Relaxed point defects in Zr2BN (Cmcm)

Each is one defect in a periodic cell, named by the atoms that it adds and removes. Nearby atoms may have rearranged, and its site needn't be the most stable one. Unless it was free, the lattice is the bulk crystal's, which may come from another functional.

One interstitial N atom (B18N19Zr36), relaxed in r2SCAN with the lattice free:
73
Lattice="0 0 -9.6348 5.0517 9.5662 0 20.2068 19.1324 0" pbc="T T T"
N 3.37 3.587 -8.831
Zr 3.37 5.808 -8.831
B 6.723 9.093 -8.831
Zr 8.422 10.917 -8.831
N 11.795 13.216 -8.831
Zr 11.779 15.398 -8.831
Zr 15.169 15.398 -8.831
B 15.173 18.659 -8.831
B 18.526 18.93 -8.831
Zr 16.79 20.574 -8.831
Zr 20.261 20.574 -8.831
N 20.205 22.782 -8.831
N 23.577 27.017 -8.831
Zr 5.001 8.205 -7.253
Zr 16.896 17.771 -7.253
N 5.051 5.918 -7.218
Zr 8.422 8.158 -7.224
B 6.738 9.975 -7.219
B 10.106 9.975 -7.219
Zr 10.084 13.24 -7.223
Zr 13.474 13.248 -7.211
N 13.474 15.491 -7.227
B 18.526 19.733 -7.199
Zr 21.915 22.806 -7.223
N 21.897 25.051 -7.218
N 3.37 3.61 -5.602
Zr 3.37 5.806 -5.622
B 6.736 9.111 -5.616
Zr 8.422 10.931 -5.623
N 11.785 13.202 -5.622
Zr 11.779 15.408 -5.632
Zr 15.168 15.408 -5.632
B 15.16 18.677 -5.616
B 18.526 18.745 -5.629
Zr 16.819 20.533 -5.598
Zr 20.232 20.533 -5.598
N 20.214 22.768 -5.622
N 5.056 5.934 -4.014
Zr 5.03 8.182 -4.014
Zr 8.422 8.161 -4.014
B 6.74 9.961 -4.014
B 10.104 9.961 -4.014
Zr 10.108 13.276 -4.014
Zr 13.474 13.289 -4.014
N 13.474 15.496 -4.014
Zr 16.866 17.749 -4.014
B 18.526 19.588 -4.014
Zr 21.891 22.843 -4.014
N 21.892 25.066 -4.014
N 3.37 3.61 -2.426
Zr 3.37 5.806 -2.405
B 6.736 9.111 -2.412
Zr 8.422 10.931 -2.405
N 11.785 13.202 -2.406
Zr 11.779 15.408 -2.396
Zr 15.168 15.408 -2.396
B 15.16 18.677 -2.412
B 18.526 18.745 -2.399
Zr 16.819 20.533 -2.43
Zr 20.232 20.533 -2.43
N 20.214 22.768 -2.406
N 5.051 5.918 -0.81
Zr 5.001 8.205 -0.775
Zr 8.422 8.158 -0.804
B 6.738 9.975 -0.809
B 10.106 9.975 -0.809
Zr 10.084 13.24 -0.805
Zr 13.474 13.248 -0.817
N 13.474 15.491 -0.801
Zr 16.896 17.771 -0.775
B 18.526 19.733 -0.829
Zr 21.915 22.806 -0.805
N 21.897 25.051 -0.81
